Relaxed surfaces of Zr8N5 (P-4m2)

Miller indices refer to the conventional cell with roughly a = 4.6 Å, c = 9.3 Å. A slab's termination, or an adsorbate's site, needn't be the most stable one. Unless it was free, the lattice is the bulk crystal's, which may come from another functional.

A (111) slab (20 N and 32 Zr atoms), relaxed in r2SCAN with the first 17 atoms held:
52
Lattice="6.4546 0 0 3.2273 9.8836 0 0 0 27.1603" pbc="T T F"
Zr 4.841 2.709 11.991
N 3.227 7.776 12.034
N 6.455 7.776 12.034
Zr 1.614 2.959 12.077
Zr 6.455 0.03 12.773
Zr 3.227 0.154 12.815
N 8.068 5.069 12.806
Zr 8.068 7.13 13.518
N 3.227 2.307 13.559
Zr 4.841 7.369 13.601
Zr 3.227 4.461 14.304
Zr 6.455 4.584 14.346
N 4.841 9.429 14.313
Zr 1.614 1.655 15.042
Zr 4.841 1.905 15.128
N 3.227 6.722 15.085
N 6.455 6.722 15.085
Zr 4.776 9.454 7.715
Zr 6.297 6.737 8.225
N 1.599 1.572 8.349
Zr 3.274 6.73 8.291
Zr 1.528 3.661 8.86
N 3.258 8.878 8.988
N 6.384 8.876 8.956
Zr 4.887 4.008 9.097
Zr 3.262 1.1 9.692
Zr 6.423 1.185 9.795
N 4.853 6.139 9.768
N 6.471 3.369 10.49
Zr 8.053 8.416 10.49
Zr 4.851 8.184 10.562
Zr 6.476 5.529 11.237
Zr 3.212 5.652 11.24
N 4.817 0.597 11.271
N 4.823 4.015 15.849
Zr 6.482 8.845 15.799
Zr 3.287 8.988 15.914
Zr 4.838 6.081 16.642
Zr 8.077 6.301 16.56
N 6.461 1.244 16.652
Zr 6.42 3.377 17.313
Zr 3.253 3.554 17.413
N 8.074 8.362 17.357
Zr 4.876 0.584 18.141
N 6.49 5.571 18.11
N 3.17 5.618 18.165
Zr 1.63 0.93 18.341
N 1.6 3.051 18.757
Zr 3.113 7.685 18.871
Zr 6.542 7.885 18.885
N 3.199 0.004 19.267
Zr 7.957 5.041 19.396

A (105) slab (30 N and 48 Zr atoms), relaxed in r2SCAN with the first 29 atoms held:
78
Lattice="4.5641 0 0 0 24.6585 0 0 0 24.8898" pbc="T T F"
N 2.282 9.875 10.473
Zr 0 2.682 10.974
Zr 2.282 15.005 10.958
N 0 7.763 11.338
N 2.282 20.092 11.338
Zr 2.282 7.811 11.455
Zr 0 20.142 11.46
Zr 2.282 0.521 11.718
Zr 0 12.844 11.702
N 2.282 12.861 11.743
N 0 0.554 11.797
Zr 0 5.603 12.085
Zr 2.282 17.93 12.08
N 2.282 5.651 12.202
Zr 2.282 10.781 12.687
Zr 0 23.117 12.703
N 0 3.539 13.067
N 2.282 15.868 13.067
Zr 2.282 3.587 13.184
Zr 0 15.919 13.189
Zr 0 8.62 13.431
Zr 2.282 20.956 13.447
N 2.282 8.637 13.472
N 0 20.988 13.526
Zr 0 1.379 13.815
Zr 2.282 13.706 13.809
N 2.282 1.427 13.932
Zr 2.282 6.557 14.416
Zr 0 18.893 14.432
Zr 0 10.912 7.591
Zr 2.282 23.29 7.69
N 2.282 3.726 8.036
N 0 16.049 7.957
Zr 2.282 16.075 8.043
Zr 0 4.038 8.068
N 2.282 21.258 8.224
N 0 8.971 8.281
Zr 0 21.313 8.418
Zr 2.282 9.051 8.498
Zr 0 14.026 8.649
Zr 2.282 1.795 8.767
N 2.282 14.142 8.752
Zr 0 7.02 9.261
Zr 2.282 19.365 9.324
N 0 11.979 9.544
N 2.282 24.351 9.567
Zr 2.282 12.054 9.669
Zr 0 24.321 9.727
Zr 0 17.139 9.848
N 2.282 17.124 9.898
N 0 4.825 10.012
Zr 2.282 4.845 9.993
Zr 0 9.884 10.434
Zr 2.282 22.194 10.454
N 2.282 11.595 14.839
Zr 0 11.592 14.915
Zr 2.282 23.917 14.938
N 0 23.962 14.872
Zr 0 4.416 15.202
N 2.282 4.4 15.247
Zr 2.282 16.735 15.236
N 0 16.737 15.343
Zr 2.282 9.401 15.524
Zr 0 21.745 15.557
N 2.282 21.817 15.663
Zr 2.282 2.255 15.97
Zr 0 14.563 16.033
Zr 0 7.446 16.449
Zr 2.282 19.801 16.514
N 2.282 7.478 16.62
N 0 19.777 16.628
Zr 0 0.15 16.809
Zr 2.282 12.4 16.781
N 2.282 0.317 16.857
N 0 12.662 16.851
Zr 2.282 5.441 17.152
Zr 0 17.772 17.206
N 2.282 17.773 17.292

A (205) slab (40 N and 64 Zr atoms), relaxed in r2SCAN with the first 49 atoms held:
104
Lattice="4.5641 0 0 0 29.4933 0 0 0 28.654" pbc="T T F"
Zr 2.282 28.599 11.736
Zr 0 13.935 11.837
N 0 28.653 11.803
Zr 0 17.053 12.043
N 0 2.387 12.141
N 2.282 17.133 12.141
Zr 2.282 2.467 12.239
Zr 0 20.332 12.446
Zr 2.282 5.668 12.547
N 2.282 20.36 12.48
Zr 2.282 8.793 12.762
N 2.282 23.624 12.864
Zr 0 23.707 12.966
N 0 12.141 13.248
Zr 2.282 12.086 13.182
Zr 0 26.916 13.283
Zr 0 0.541 13.489
N 2.282 0.621 13.587
N 0 15.367 13.587
Zr 2.282 15.448 13.685
Zr 0 3.819 13.891
N 2.282 3.847 13.926
Zr 2.282 18.649 13.992
Zr 2.282 21.774 14.207
N 2.282 7.111 14.31
Zr 0 7.195 14.412
Zr 2.282 25.067 14.627
Zr 0 10.403 14.728
N 0 25.122 14.694
Zr 0 13.522 14.935
N 2.282 13.602 15.033
N 0 28.348 15.033
Zr 2.282 28.429 15.131
Zr 0 16.8 15.337
Zr 2.282 2.136 15.438
N 2.282 16.828 15.371
Zr 2.282 5.262 15.653
N 2.282 20.092 15.755
Zr 0 20.176 15.858
N 0 8.609 16.14
Zr 2.282 8.555 16.073
Zr 0 23.384 16.174
Zr 0 26.503 16.38
N 0 11.836 16.478
N 2.282 26.583 16.478
Zr 2.282 11.916 16.576
Zr 0 0.288 16.783
N 2.282 0.316 16.817
Zr 2.282 15.117 16.884
Zr 0 4.385 7.719
Zr 0 14.431 8.646
N 2.282 14.126 8.7
N 0 2.616 8.846
Zr 2.282 2.776 9.04
Zr 0 17.655 9.058
N 0 5.907 9.155
Zr 2.282 5.835 9.391
Zr 2.282 9.289 9.785
Zr 2.282 12.517 10.017
N 2.282 27.036 10.138
Zr 0 27.345 10.113
Zr 2.282 15.758 10.246
N 0 15.714 10.285
Zr 0 1.048 10.376
Zr 0 4.106 10.704
N 0 18.94 10.698
N 2.282 4.169 10.755
Zr 0 7.345 10.873
N 2.282 7.424 10.94
Zr 2.282 18.87 10.883
Zr 2.282 22.231 11.259
N 2.282 10.658 11.379
Zr 2.282 25.422 11.432
Zr 0 10.731 11.505
Zr 2.282 18.195 17.051
N 2.282 3.549 17.236
Zr 0 3.685 17.327
Zr 2.282 21.541 17.499
Zr 0 6.898 17.6
N 0 21.584 17.568
Zr 0 9.982 17.845
N 2.282 10.076 17.968
N 0 24.761 18.009
Zr 2.282 24.794 18.047
Zr 2.282 27.949 18.184
Zr 0 13.306 18.265
N 2.282 13.311 18.329
Zr 2.282 1.766 18.411
Zr 0 16.595 18.543
N 2.282 16.682 18.701
N 0 5.098 19.032
Zr 2.282 5.072 18.951
N 2.282 22.839 19.237
Zr 0 22.886 19.164
N 0 8.262 19.474
Zr 2.282 8.303 19.508
Zr 2.282 11.456 19.645
Zr 0 26.166 19.604
N 2.282 26.348 19.616
Zr 2.282 14.89 19.813
Zr 0 6.388 20.615
N 2.282 6.344 20.701
Zr 0 9.696 21.053
N 2.282 9.848 21.078

A (103) slab (20 N and 32 Zr atoms), relaxed in r2SCAN with the first 23 atoms held:
52
Lattice="4.5641 0 0 0 16.5756 0 0 0 26.4902" pbc="T T F"
Zr 0 6.54 11.237
N 2.282 6.565 11.273
Zr 2.282 14.837 11.251
N 0 14.886 11.322
N 0 1.495 11.941
N 2.282 9.783 11.941
Zr 2.282 1.566 12.045
Zr 0 9.857 12.05
Zr 2.282 4.728 12.631
Zr 0 13.026 12.645
Zr 2.282 7.823 13.118
Zr 0 16.114 13.122
N 2.282 16.185 13.227
Zr 0 2.77 13.809
N 2.282 2.795 13.846
Zr 2.282 11.067 13.823
N 0 11.115 13.894
N 2.282 6.012 14.513
N 0 14.3 14.513
Zr 0 6.087 14.622
Zr 2.282 14.372 14.617
Zr 2.282 0.958 15.203
Zr 0 9.255 15.217
Zr 0 3.92 7.745
N 0 2.028 8.671
Zr 2.282 2.179 8.896
N 0 5.294 9.332
N 2.282 13.421 9.522
Zr 0 13.732 9.525
Zr 2.282 5.19 9.551
Zr 0 0.323 10.061
Zr 2.282 8.539 10.226
Zr 0 3.329 10.666
N 2.282 3.404 10.74
Zr 2.282 11.699 10.668
Zr 2.282 4.006 15.647
Zr 0 12.32 15.714
N 2.282 12.408 15.837
Zr 2.282 7.319 16.367
Zr 0 15.6 16.423
N 0 7.335 16.46
N 2.282 15.589 16.483
Zr 0 2.265 16.983
N 2.282 2.349 17.152
N 0 10.457 17.183
Zr 2.282 10.499 17.225
Zr 2.282 13.631 17.638
Zr 2.282 0.46 18.103
N 2.282 8.441 18.227
Zr 0 8.486 18.151
Zr 0 11.746 18.882
N 2.282 11.906 18.921

A (105) slab (30 N and 48 Zr atoms), relaxed in r2SCAN with the first 28 atoms held:
78
Lattice="4.5641 0 0 0 24.6585 0 0 0 25.3903" pbc="T T F"
Zr 0 2.682 10.974
Zr 2.282 15.005 10.958
N 0 7.763 11.338
N 2.282 20.092 11.338
Zr 2.282 7.811 11.455
Zr 0 20.142 11.46
Zr 2.282 0.521 11.718
Zr 0 12.844 11.702
N 2.282 12.861 11.743
N 0 0.554 11.797
Zr 0 5.603 12.085
Zr 2.282 17.93 12.08
N 2.282 5.651 12.202
Zr 2.282 10.781 12.687
Zr 0 23.117 12.703
N 0 3.539 13.067
N 2.282 15.868 13.067
Zr 2.282 3.587 13.184
Zr 0 15.919 13.189
Zr 0 8.62 13.431
Zr 2.282 20.956 13.447
N 2.282 8.637 13.472
N 0 20.988 13.526
Zr 0 1.379 13.815
Zr 2.282 13.706 13.809
N 2.282 1.427 13.932
Zr 2.282 6.557 14.416
Zr 0 18.893 14.432
Zr 2.282 23.288 7.69
N 2.282 3.711 8.03
N 0 16.034 7.967
Zr 0 4.017 8.068
Zr 2.282 16.042 8.059
N 2.282 21.256 8.223
N 0 8.914 8.405
Zr 2.282 9.103 8.433
Zr 0 21.312 8.424
Zr 0 14.001 8.719
N 2.282 14.061 8.67
Zr 2.282 1.781 8.767
Zr 0 6.971 9.269
Zr 2.282 19.363 9.325
N 0 12.019 9.595
N 2.282 24.346 9.57
Zr 2.282 12.096 9.706
Zr 0 24.322 9.728
Zr 0 17.129 9.85
N 2.282 17.134 9.895
N 0 4.789 10.018
Zr 2.282 4.796 10.012
Zr 0 9.915 10.354
N 2.282 9.898 10.385
Zr 2.282 22.194 10.454
N 2.282 11.602 14.735
Zr 0 11.632 14.853
Zr 2.282 23.91 14.936
N 0 23.961 14.872
Zr 0 4.398 15.192
N 2.282 4.41 15.245
N 0 16.719 15.344
Zr 2.282 16.67 15.251
Zr 2.282 9.446 15.647
Zr 0 21.74 15.56
N 2.282 21.815 15.662
Zr 2.282 2.251 15.961
Zr 0 14.505 16.042
Zr 0 7.447 16.503
Zr 2.282 19.802 16.518
N 2.282 7.424 16.598
N 0 19.775 16.636
Zr 2.282 12.461 16.721
Zr 0 0.14 16.812
N 2.282 0.313 16.857
N 0 12.594 17.05
Zr 2.282 5.406 17.17
Zr 0 17.76 17.192
N 2.282 17.763 17.263
Zr 0 10.694 17.748

A (212) slab (30 N and 48 Zr atoms), relaxed in r2SCAN with the first 39 atoms held:
78
Lattice="10.2056 0 0 2.0411 10.1949 0 0 0 27.1066" pbc="T T F"
Zr 4.082 1.197 11.211
N 7.144 3.678 11.241
N 3.062 8.775 11.241
Zr 8.164 8.897 11.188
Zr 2.041 3.562 11.291
N 5.103 6.2 11.252
Zr 10.206 6.159 11.27
Zr 5.103 4.202 12.125
Zr 7.144 1.486 12.199
N 2.041 1.565 12.164
N 10.206 4.087 12.176
Zr 3.062 6.687 12.153
Zr 11.226 9.063 12.229
Zr 10.206 2.014 13.082
N 3.062 4.495 13.111
Zr 6.123 6.976 13.141
N 11.226 7.017 13.123
N 9.185 9.593 13.111
Zr 4.082 9.714 13.058
Zr 8.164 4.379 13.162
N 8.164 2.382 14.034
N 6.123 4.904 14.046
Zr 1.021 5.02 13.996
Zr 9.185 7.505 14.023
Zr 3.062 2.303 14.069
Zr 7.144 9.88 14.099
Zr 8.164 0.336 14.928
N 3.062 0.215 14.981
Zr 6.123 2.831 14.952
Zr 4.082 5.197 15.032
N 9.185 5.312 14.981
Zr 2.041 7.794 15.011
N 7.144 7.834 14.993
Zr 9.185 3.12 15.939
N 4.082 3.199 15.905
N 2.041 5.721 15.917
Zr 7.144 5.837 15.866
Zr 5.103 8.322 15.894
Zr 1.021 0.503 15.97
Zr 8.193 4.386 7.622
Zr 10.197 1.983 7.803
N 11.096 7.012 7.93
N 8.156 2.412 8.429
Zr 11.076 5.004 8.365
Zr 9.1 7.392 8.41
N 10.088 0.033 8.593
Zr 6.999 9.853 8.631
Zr 8.022 0.383 9.226
Zr 2.036 8.155 9.175
N 0.968 2.76 9.392
Zr 4.138 5.233 9.437
N 9.17 5.38 9.385
N 7.092 7.946 9.364
Zr 6.175 2.813 9.533
N 6.056 0.736 10.249
Zr 7.105 5.87 10.239
N 4.099 3.271 10.319
Zr 9.158 3.39 10.329
Zr 1.03 0.659 10.366
Zr 5.066 8.215 10.379
Zr 4.071 1.16 16.717
Zr 10.239 6.008 16.835
N 9.2 1.057 16.856
Zr 2.08 3.701 16.9
N 5.085 6.126 16.876
N 3.117 8.642 16.858
Zr 8.117 8.603 16.92
Zr 5.081 4.149 17.674
Zr 3.001 6.668 17.657
Zr 11.324 9.143 17.68
N 10.252 4.007 17.79
N 8.254 6.565 17.855
Zr 7.267 1.223 17.978
Zr 10.191 1.996 18.535
Zr 8.326 4.506 18.621
N 11.286 7.122 18.611
N 9.276 9.355 18.623
Zr 9.461 7.46 19.389

A (312) slab (40 N and 64 Zr atoms), relaxed in r2SCAN with the first 34 atoms held:
104
Lattice="11.3549 0 0 4.0167 12.4282 0 0 0 25.9982" pbc="T T F"
Zr 1.021 3.117 11.583
Zr 6.704 3.12 11.581
Zr 7.66 6.199 11.598
Zr 13.323 6.19 11.603
Zr 9.547 12.341 11.642
Zr 15.238 12.349 11.637
Zr 8.499 9.208 11.657
Zr 14.172 9.206 11.659
N 11.355 5.028 12.31
N 6.706 8.15 12.301
N 12.335 8.121 12.318
N 7.686 11.242 12.31
N 13.363 11.242 12.31
Zr 2.648 0.725 13.036
Zr 8.32 0.722 13.038
Zr 3.695 3.858 13.021
Zr 9.387 3.866 13.016
Zr 4.869 7.065 12.96
Zr 10.542 7.062 12.962
Zr 5.825 10.144 12.977
Zr 11.488 10.135 12.982
N 1.835 2.759 13.689
N 7.512 2.759 13.689
N 9.52 8.973 13.689
N 4.871 12.095 13.68
N 10.5 12.066 13.697
Zr 8.707 11.007 14.341
Zr 14.389 11.01 14.339
Zr 5.637 1.652 14.361
Zr 11.329 1.661 14.356
Zr 6.486 4.668 14.417
Zr 12.168 4.67 14.415
Zr 7.552 7.811 14.395
Zr 13.216 7.803 14.4
Zr 3.493 0.42 7.568
Zr 9.104 0.442 7.637
Zr 12.185 9.889 7.625
Zr 6.592 9.831 7.714
N 5.792 11.821 8.144
N 11.416 11.815 8.181
N 4.829 8.881 8.319
N 10.503 8.89 8.287
N 9.15 5.675 8.441
Zr 3.902 10.828 8.719
Zr 8.863 7.662 8.802
Zr 9.549 10.801 8.799
Zr 1.859 4.375 8.941
Zr 7.592 4.443 8.941
Zr 3.167 7.694 8.872
Zr 0.875 1.317 9.033
Zr 6.454 1.359 8.952
N 4.589 0.271 9.517
N 10.33 0.28 9.502
N 5.655 3.359 9.495
N 11.381 3.351 9.515
N 7.624 9.536 9.522
Zr 9.518 2.255 10.141
Zr 3.799 2.253 10.205
Zr 4.66 5.199 10.216
Zr 10.357 5.251 10.192
Zr 11.476 8.401 10.221
Zr 6.857 11.604 10.246
Zr 5.766 8.394 10.283
Zr 12.521 11.595 10.274
N 2.809 4.189 10.914
N 8.557 4.199 10.88
N 3.874 7.299 10.88
N 9.542 7.3 10.903
N 1.797 1.061 10.951
N 3.702 0.488 15.042
N 4.63 3.57 15.118
N 10.367 3.638 15.103
N 5.678 6.683 15.109
N 11.369 6.702 15.103
Zr 8.493 2.548 15.731
Zr 5.817 11.736 15.698
Zr 2.754 2.538 15.782
Zr 9.503 5.661 15.792
Zr 4.64 8.557 15.842
Zr 10.336 8.622 15.797
Zr 11.424 11.79 15.759
Zr 3.736 5.562 15.86
N 1.799 4.495 16.489
N 2.799 7.502 16.471
N 8.518 7.555 16.5
N 3.96 10.605 16.453
N 9.613 10.624 16.466
Zr 6.688 6.449 16.972
Zr 4.558 0.114 17.093
Zr 11.157 3.361 17.111
Zr 12.344 6.559 17.053
Zr 13.377 9.567 17.07
Zr 10.345 0.107 17.155
Zr 5.397 3.161 17.181
Zr 7.794 9.561 17.201
N 9.477 2.041 17.705
N 3.712 2.024 17.759
N 11.579 8.514 17.764
N 6.801 11.489 17.819
N 12.472 11.523 17.847
Zr 1.991 0.995 18.345
Zr 7.793 1.092 18.344
Zr 10.759 10.326 18.33
Zr 5.029 10.487 18.327

A (104) slab (25 N and 40 Zr atoms), relaxed in r2SCAN with the first 19 atoms held:
65
Lattice="4.5641 0 0 0 20.5077 0 0 0 25.3693" pbc="T T F"
Zr 2.282 2.068 11.54
Zr 0 17.475 11.593
N 2.282 17.495 11.632
Zr 0 7.288 11.724
N 0 12.382 11.658
Zr 2.282 12.439 11.771
Zr 2.282 5.197 12.647
Zr 0 10.292 12.585
N 2.282 0.096 12.698
N 0 5.237 12.724
N 2.282 10.35 12.698
Zr 2.282 15.503 12.748
Zr 0 0.156 12.815
Zr 2.282 18.512 13.62
N 0 8.319 13.737
Zr 0 13.412 13.672
N 2.282 13.432 13.711
Zr 0 3.225 13.803
Zr 2.282 8.376 13.85
N 0 20.373 7.608
Zr 0 15.208 7.664
Zr 2.282 20.388 7.699
N 0 13.339 8.513
Zr 0 18.398 8.465
N 2.282 18.517 8.562
Zr 2.282 3.178 8.745
N 2.282 8.116 8.693
Zr 0 8.428 8.696
Zr 2.282 13.443 8.736
Zr 0 1.067 9.422
N 2.282 1.074 9.477
N 0 16.442 9.515
Zr 2.282 6.279 9.634
Zr 2.282 16.528 9.639
Zr 0 11.483 9.656
N 2.282 4.176 10.592
N 0 9.347 10.578
Zr 2.282 9.382 10.562
Zr 0 14.429 10.583
Zr 0 4.242 10.732
N 2.282 14.432 10.658
Zr 2.282 19.599 10.703
Zr 0 6.205 14.682
Zr 2.282 11.386 14.75
Zr 2.282 1.093 14.76
N 2.282 6.289 14.768
N 2.282 16.486 14.831
N 0 1.164 14.851
Zr 0 16.497 14.901
Zr 2.282 14.342 15.686
Zr 0 19.518 15.748
Zr 0 9.315 15.808
N 2.282 9.357 15.831
N 0 4.215 15.922
Zr 2.282 4.284 16.014
Zr 0 2.173 16.669
N 2.282 2.222 16.684
Zr 2.282 7.301 16.711
Zr 0 12.461 16.738
Zr 2.282 17.437 16.706
N 0 17.703 16.759
N 2.282 12.518 16.905
Zr 2.282 10.554 17.625
Zr 0 5.521 17.712
N 2.282 5.479 17.855

A (104) slab (25 N and 40 Zr atoms), relaxed in r2SCAN with the first 32 atoms held:
65
Lattice="4.5641 0 0 0 20.5077 0 0 0 27.3828" pbc="T T F"
Zr 0 5.286 11.527
Zr 2.282 10.386 11.475
N 0 0.192 11.593
N 2.282 5.306 11.566
Zr 2.282 0.25 11.705
Zr 0 15.607 11.658
Zr 0 18.611 12.519
N 2.282 8.415 12.632
Zr 2.282 13.516 12.582
N 2.282 18.669 12.632
Zr 2.282 3.314 12.683
Zr 0 8.475 12.75
N 0 13.555 12.658
Zr 0 1.223 13.606
N 2.282 1.243 13.646
Zr 2.282 6.323 13.554
Zr 0 11.544 13.737
N 0 16.637 13.672
Zr 2.282 16.695 13.784
Zr 0 14.548 14.599
N 2.282 4.352 14.711
N 0 9.492 14.737
Zr 2.282 9.453 14.661
N 2.282 14.606 14.711
Zr 0 4.412 14.829
Zr 2.282 19.758 14.762
Zr 2.282 2.26 15.633
Zr 0 17.667 15.685
N 2.282 17.688 15.725
Zr 0 7.481 15.816
N 0 12.574 15.751
Zr 2.282 12.632 15.863
Zr 0 3.079 7.735
N 0 1.071 8.422
Zr 2.282 1.2 8.663
N 0 4.269 9.471
Zr 0 19.703 9.626
Zr 2.282 4.14 9.684
Zr 0 2.157 10.54
N 0 17.585 10.487
N 2.282 2.215 10.644
N 2.282 12.3 10.698
Zr 0 12.613 10.727
Zr 2.282 17.679 10.653
Zr 2.282 7.37 10.759
Zr 2.282 5.404 16.72
Zr 0 10.458 16.695
Zr 0 0.268 16.774
N 0 5.432 16.804
N 2.282 10.533 16.836
Zr 2.282 15.669 16.757
N 2.282 0.349 16.885
Zr 2.282 18.703 17.646
Zr 0 13.639 17.787
N 0 8.422 17.915
N 2.282 13.608 17.865
Zr 2.282 8.461 17.955
Zr 0 6.351 18.639
N 2.282 6.293 18.697
Zr 0 16.784 18.721
Zr 2.282 11.519 18.769
N 2.282 16.85 18.903
Zr 2.282 14.875 19.619
Zr 0 9.459 19.775
N 2.282 9.647 19.817

A (312) slab (40 N and 64 Zr atoms), relaxed in r2SCAN with the first 39 atoms held:
104
Lattice="11.3549 0 0 4.0167 12.4282 0 0 0 26.7044" pbc="T T F"
Zr 1.021 3.117 11.583
Zr 6.704 3.12 11.581
Zr 7.66 6.199 11.598
Zr 13.323 6.19 11.603
Zr 9.547 12.341 11.642
Zr 15.238 12.349 11.637
Zr 8.499 9.208 11.657
Zr 14.172 9.206 11.659
N 11.355 5.028 12.31
N 6.706 8.15 12.301
N 12.335 8.121 12.318
N 7.686 11.242 12.31
N 13.363 11.242 12.31
Zr 2.648 0.725 13.036
Zr 8.32 0.722 13.038
Zr 3.695 3.858 13.021
Zr 9.387 3.866 13.016
Zr 4.869 7.065 12.96
Zr 10.542 7.062 12.962
Zr 5.825 10.144 12.977
Zr 11.488 10.135 12.982
N 1.835 2.759 13.689
N 7.512 2.759 13.689
N 9.52 8.973 13.689
N 4.871 12.095 13.68
N 10.5 12.066 13.697
Zr 8.707 11.007 14.341
Zr 14.389 11.01 14.339
Zr 5.637 1.652 14.361
Zr 11.329 1.661 14.356
Zr 6.486 4.668 14.417
Zr 12.168 4.67 14.415
Zr 7.552 7.811 14.395
Zr 13.216 7.803 14.4
N 3.669 0.49 15.068
N 4.649 3.583 15.076
N 10.375 3.612 15.059
N 5.677 6.704 15.068
N 11.355 6.704 15.068
Zr 3.513 0.433 7.583
Zr 9.11 0.423 7.619
Zr 12.181 9.883 7.637
Zr 6.574 9.853 7.706
N 5.785 11.84 8.139
N 11.407 11.822 8.179
N 4.822 8.897 8.317
N 10.482 8.87 8.291
Zr 3.895 10.837 8.727
Zr 9.557 10.797 8.811
Zr 6.456 1.327 8.938
Zr 3.162 7.707 8.861
Zr 8.84 7.734 8.875
Zr 0.877 1.326 9.037
Zr 1.805 4.422 8.95
Zr 7.439 4.45 8.99
N 4.591 0.272 9.529
N 10.323 0.294 9.505
N 5.669 3.389 9.505
N 11.359 3.377 9.5
N 7.643 9.499 9.501
Zr 9.501 2.289 10.091
Zr 3.807 2.266 10.197
Zr 4.625 5.238 10.242
Zr 11.48 8.351 10.202
Zr 6.857 11.593 10.247
Zr 10.38 5.228 10.344
Zr 5.746 8.412 10.288
Zr 12.517 11.602 10.27
N 1.8 1.06 10.948
N 2.803 4.187 10.904
N 8.536 4.197 10.882
N 3.864 7.308 10.89
N 9.548 7.311 10.901
Zr 5.809 11.825 15.736
Zr 11.497 11.752 15.682
Zr 2.779 2.544 15.792
Zr 8.448 2.549 15.78
Zr 3.744 5.587 15.827
Zr 9.503 5.639 15.792
Zr 4.67 8.594 15.799
Zr 10.323 8.602 15.815
N 1.787 4.481 16.462
N 2.801 7.5 16.458
N 8.525 7.531 16.506
N 3.941 10.623 16.466
N 9.64 10.631 16.487
Zr 6.663 6.524 16.973
Zr 12.332 6.546 17.035
Zr 7.668 9.571 17.012
Zr 5.392 3.269 17.138
Zr 11.163 3.352 17.101
Zr 13.41 9.516 17.088
Zr 4.665 0.13 17.22
Zr 10.351 0.128 17.187
N 9.513 2.028 17.649
N 11.596 8.491 17.73
N 3.749 2.078 17.754
N 12.497 11.496 17.814
N 6.857 11.508 17.88
Zr 5.059 10.45 18.291
Zr 10.772 10.465 18.339
Zr 2.065 1.011 18.389
Zr 7.674 0.983 18.419
N 10.02 12.336 18.896
